Relaxed structures: F-43m CuCl(110) on I-4 BAsO4(100)

3 cells of CuCl(110) on 2 of BAsO4(100), with [1-1-2] along [001]; the film is strained by +4.3% and −3.6% in the plane and −0.8% along its normal. The learned potential PET-MAD placed the film on the substrate, for up to three pairs of terminations. DFT then relaxed up to 6 Å on each side of the interface, with the rest of the substrate held and the rest of the film rigid, and the same atoms of each slab alone.

The interface (18 As, 18 B, 36 Cl, 36 Cu and 72 O atoms), relaxed in r2SCAN+rVV10:
180
Lattice="0 6.8046 0 -8.8945 0 0 0 0 56" pbc="T T F"
O -5.938 4.058 6.722
O -1.49 4.058 6.722
O -7.971 5.933 7.414
O -3.524 5.933 7.414
As -6.614 4.945 7.861
As -2.167 4.945 7.861
B -8.757 6.535 8.357
B -4.31 6.535 8.357
O -5.6 6.198 8.606
O -1.153 6.198 8.606
O -8.195 0.785 9.066
O -3.748 0.785 9.066
O -7.348 4.258 9.261
O -2.9 4.258 9.261
O -5.695 2.603 9.543
O -1.248 2.603 9.543
B -6.681 3.441 10.245
B -2.234 3.441 10.245
As -4.477 1.728 10.293
As -0.03 1.728 10.293
O -7.686 2.638 10.977
O -3.239 2.638 10.977
O -5.947 4.206 11.269
O -1.5 4.206 11.269
O -5.18 0.8 11.511
O -0.732 0.8 11.511
O -7.902 6.006 11.777
O -3.455 6.006 11.777
B -4.447 0 12.504
B 0 0 12.504
As -6.671 5.103 12.504
As -2.224 5.103 12.504
O -5.439 6.006 13.237
O -0.992 6.006 13.237
O -8.161 0.798 13.495
O -3.714 0.798 13.495
O -7.404 4.2 13.735
O -2.957 4.2 13.735
O -5.679 2.604 13.993
O -1.232 2.604 13.993
As -4.447 1.701 14.727
As 0 1.701 14.727
B -6.671 3.402 14.727
B -2.224 3.402 14.727
O -7.663 2.604 15.461
O -3.216 2.604 15.461
O -5.937 4.2 15.719
O -1.49 4.2 15.719
O -5.181 0.798 15.959
O -0.734 0.798 15.959
O -7.902 6.006 16.217
O -3.455 6.006 16.217
B -4.447 0 16.951
B 0 0 16.951
As -6.671 5.103 16.951
As -2.224 5.103 16.951
O -5.439 6.006 17.684
O -0.992 6.006 17.684
O -8.161 0.798 17.943
O -3.714 0.798 17.943
O -7.404 4.2 18.182
O -2.957 4.2 18.182
O -5.679 2.604 18.441
O -1.232 2.604 18.441
As -4.447 1.701 19.174
As 0 1.701 19.174
B -6.671 3.402 19.174
B -2.224 3.402 19.174
O -7.663 2.604 19.908
O -3.216 2.604 19.908
O -5.937 4.2 20.166
O -1.49 4.2 20.166
O -5.181 0.798 20.406
O -0.734 0.798 20.406
O -7.902 6.006 20.664
O -3.455 6.006 20.664
As -6.675 5.099 21.391
As -2.227 5.103 21.392
B -4.453 6.798 21.394
B -0.004 6.801 21.388
O -5.448 6.002 22.121
O -0.995 6.003 22.117
O -8.166 0.802 22.377
O -3.717 0.78 22.404
O -7.39 4.175 22.605
O -2.966 4.215 22.62
O -1.228 2.642 22.861
O -5.659 2.586 22.96
As -4.401 1.7 23.638
As -8.886 1.75 23.567
B -2.211 3.447 23.63
B -6.667 3.421 23.654
O -7.675 2.607 24.348
O -3.188 2.61 24.355
O -6.01 4.261 24.623
O -1.505 4.251 24.585
O -0.751 0.831 24.791
O -5.07 0.766 24.905
O -7.706 6.341 25.167
O -3.29 6.069 25.329
B -0.111 6.618 25.484
B -4.549 6.488 25.612
As -6.795 5.038 25.948
As -2.157 4.911 26.043
O -0.831 5.933 26.412
O -5.396 5.891 26.514
O -7.679 4.211 27.009
O -2.521 3.803 27.177
Cl -8.455 1.452 28.06
Cu -1.35 2.723 28.411
Cl -2.875 6.763 28.511
Cl -5.377 3.53 28.819
Cu -7.737 3.493 29.006
Cu -4.539 5.49 29.358
Cu -2.023 5.334 30.008
Cu -7.996 1.24 30.228
Cl -8.58 5.195 30.247
Cl -5.748 0.402 30.436
Cl -2.371 2.983 30.421
Cu -4.504 2.272 30.683
Cu -8.003 3.535 31.67
Cu -2.386 1.365 32.006
Cu -4.983 5.769 32.035
Cl -2.669 5.966 32.234
Cl -8.715 1.463 32.307
Cl -5.699 3.646 32.26
Cu -7.905 0.141 34.031
Cl -5.588 0.211 34.031
Cu -4.941 2.409 34.031
Cl -2.623 2.479 34.031
Cl -8.553 4.747 34.031
Cu -1.976 4.677 34.031
Cl -8.553 1.345 35.899
Cu -1.976 1.275 35.9
Cu -7.905 3.543 35.9
Cl -5.588 3.613 35.899
Cu -4.941 5.811 35.9
Cl -2.623 5.881 35.899
Cu -7.905 0.141 37.768
Cl -5.588 0.211 37.768
Cu -4.941 2.409 37.768
Cl -2.623 2.479 37.768
Cl -8.553 4.747 37.768
Cu -1.976 4.677 37.768
Cl -8.553 1.345 39.636
Cu -1.976 1.275 39.636
Cu -7.905 3.543 39.636
Cl -5.588 3.613 39.636
Cu -4.941 5.811 39.636
Cl -2.623 5.881 39.636
Cu -7.905 0.141 41.505
Cl -5.588 0.211 41.504
Cu -4.941 2.409 41.505
Cl -2.623 2.479 41.504
Cl -8.553 4.747 41.504
Cu -1.976 4.677 41.505
Cl -8.553 1.345 43.373
Cu -1.976 1.275 43.373
Cu -7.905 3.543 43.373
Cl -5.588 3.613 43.373
Cu -4.941 5.811 43.373
Cl -2.623 5.881 43.373
Cl -5.676 0.414 45.035
Cl -2.712 2.683 45.035
Cl -8.641 4.951 45.035
Cu -8.018 0.276 45.596
Cu -5.053 2.544 45.596
Cu -2.088 4.812 45.596
Cl -8.607 1.9 47.031
Cl -5.643 4.168 47.031
Cl -2.678 6.437 47.031
Cu -5.07 0.104 47.148
Cu -2.105 2.372 47.148
Cu -8.035 4.64 47.148
Cu -7.591 0.194 48.134
Cu -4.626 2.462 48.134
Cu -1.661 4.73 48.134
Cl -5.605 0.687 49.203
Cl -2.64 2.955 49.203
Cl -8.57 5.224 49.203

The strained slab of F-43m CuCl(110) alone (36 Cl and 36 Cu atoms), relaxed in r2SCAN+rVV10:
72
Lattice="0 6.8046 0 -8.8945 0 0 0 0 34.56" pbc="T T F"
Cl -8.554 1.904 6.768
Cl -5.586 4.167 6.767
Cl -2.625 6.438 6.769
Cu -1.648 1.405 7.845
Cu -7.575 3.677 7.845
Cu -4.614 5.938 7.846
Cu -8.05 1.333 8.835
Cu -5.088 3.588 8.833
Cu -2.122 5.862 8.834
Cl -5.638 0.838 8.935
Cl -2.674 3.107 8.936
Cl -8.603 5.376 8.936
Cu -2.089 1.479 10.382
Cu -8.018 3.747 10.381
Cu -5.052 6.016 10.383
Cl -8.63 1.614 10.953
Cl -5.665 3.882 10.952
Cl -2.7 6.15 10.953
Cu -7.911 0.199 12.612
Cl -5.594 0.269 12.612
Cu -4.947 2.467 12.612
Cl -2.629 2.537 12.612
Cu -1.982 4.735 12.612
Cl -8.559 4.805 12.612
Cu -1.982 1.333 14.48
Cl -8.559 1.403 14.48
Cu -7.911 3.601 14.48
Cl -5.594 3.671 14.48
Cu -4.947 5.869 14.48
Cl -2.629 5.939 14.48
Cu -7.911 0.199 16.349
Cl -5.594 0.269 16.348
Cu -4.947 2.467 16.349
Cl -2.629 2.537 16.348
Cu -1.982 4.735 16.349
Cl -8.559 4.805 16.348
Cu -1.982 1.333 18.217
Cl -8.559 1.403 18.217
Cu -7.911 3.601 18.217
Cl -5.594 3.671 18.217
Cu -4.947 5.869 18.217
Cl -2.629 5.939 18.217
Cu -7.911 0.199 20.085
Cl -5.594 0.269 20.085
Cu -4.947 2.467 20.085
Cl -2.629 2.537 20.085
Cu -1.982 4.735 20.085
Cl -8.559 4.805 20.085
Cu -1.982 1.333 21.954
Cl -8.559 1.403 21.953
Cu -7.911 3.601 21.954
Cl -5.594 3.671 21.953
Cu -4.947 5.869 21.954
Cl -2.629 5.939 21.953
Cl -5.682 0.473 23.615
Cl -2.718 2.741 23.615
Cl -8.647 5.009 23.615
Cu -8.024 0.334 24.176
Cu -5.059 2.602 24.176
Cu -2.094 4.871 24.176
Cl -8.613 1.959 25.611
Cl -5.649 4.227 25.611
Cl -2.684 6.495 25.611
Cu -5.076 0.162 25.729
Cu -2.111 2.43 25.729
Cu -8.041 4.698 25.729
Cu -7.597 0.252 26.715
Cu -4.632 2.52 26.715
Cu -1.667 4.788 26.715
Cl -5.611 0.746 27.784
Cl -2.646 3.014 27.784
Cl -8.576 5.282 27.784
